Relaxed structures from a DFT study of the recoil ejection of SiH3 from the surface of initially bare Si(100), with buckled dimers (p(2×2)), then modified (added H: 13.5 per nm²)

They can include metastable forms, forms that only their symmetry keeps from distorting, and reference structures, such as a clean host or a free molecule. Many lattices were held, and may come from another functional. Learned potentials proposed many of the starting structures, and made any amorphous part.

A slab (32 H and 56 Si atoms), relaxed in r2SCAN with the first 32 atoms held:
88
Lattice="10.8715 0 0 0 10.8715 0 0 0 26.2" pbc="T T F"
H 0.814 0.797 2.007
H 6.227 0.815 2
H 1.92 1.904 2.007
H 7.338 1.927 2
H 3.515 3.532 2.007
H 8.969 3.509 2
H 4.622 4.638 2.007
H 10.08 4.62 2
H 6.25 6.233 2.007
H 0.791 6.251 2
H 7.356 7.339 2.007
H 1.903 7.362 2
H 3.533 8.945 2
H 8.951 8.968 2.007
H 4.644 10.056 2
H 10.057 10.074 2.007
Si 0 0 2.929
Si 5.436 0 2.929
Si 2.718 2.718 2.929
Si 8.154 2.718 2.929
Si 0 5.436 2.929
Si 5.436 5.436 2.929
Si 2.718 8.154 2.929
Si 8.154 8.154 2.929
Si 4.077 1.359 4.287
Si 9.513 1.359 4.287
Si 1.359 4.077 4.287
Si 6.795 4.077 4.287
Si 4.077 6.795 4.287
Si 9.513 6.795 4.287
Si 1.359 9.513 4.287
Si 6.795 9.513 4.287
Si 2.71 0.02 5.648
Si 0.008 2.696 5.647
Si 2.721 5.432 5.636
Si 8.135 5.44 5.645
Si 0 8.148 5.645
Si 5.443 8.162 5.644
Si 8.159 10.867 5.645
Si 5.442 2.718 5.652
Si 6.811 1.36 7.008
Si 9.484 4.041 6.962
Si 4.077 4.085 7.004
Si 1.359 6.78 6.991
Si 6.787 6.805 7.026
Si 9.512 9.507 7.01
Si 4.1 9.552 6.979
Si 1.359 1.354 7.054
Si 10.836 5.378 8.295
Si 2.739 8.186 8.288
Si 5.459 0.019 8.376
Si 8.155 2.716 8.385
Si 2.725 2.755 8.393
Si 5.396 5.466 8.384
Si 8.166 8.151 8.391
Si 10.853 10.845 8.404
Si 4.156 1.443 9.723
Si 1.318 4.106 9.734
Si 6.792 4.119 9.7
Si 9.551 6.748 9.692
Si 4.005 6.839 9.725
Si 1.32 9.391 9.706
Si 6.792 9.506 9.742
Si 9.513 1.359 9.766
H 3.367 0.615 10.662
H 2.128 10.174 10.669
Si 2.2 5.924 10.944
Si 0.466 7.596 10.937
Si 8.255 5.353 11.017
Si 0.252 2.483 11.069
Si 5.366 2.908 11.07
Si 5.26 8.305 11.058
Si 8.273 10.736 11.081
H 1.313 1.444 11.228
H 9.175 4.356 11.625
H 4.4 3.861 11.687
H 4.324 9.296 11.658
H 9.245 9.769 11.67
H 7.586 6.066 12.135
H 7.583 0.534 12.213
H 6.077 2.213 12.173
H 5.926 7.596 12.181
H 2.567 5.579 12.347
H 0.103 7.971 12.333
Si 10.587 3.068 13.284
H 10.836 4.509 13.539
H 9.173 2.76 13.61
H 0.592 2.273 14.182
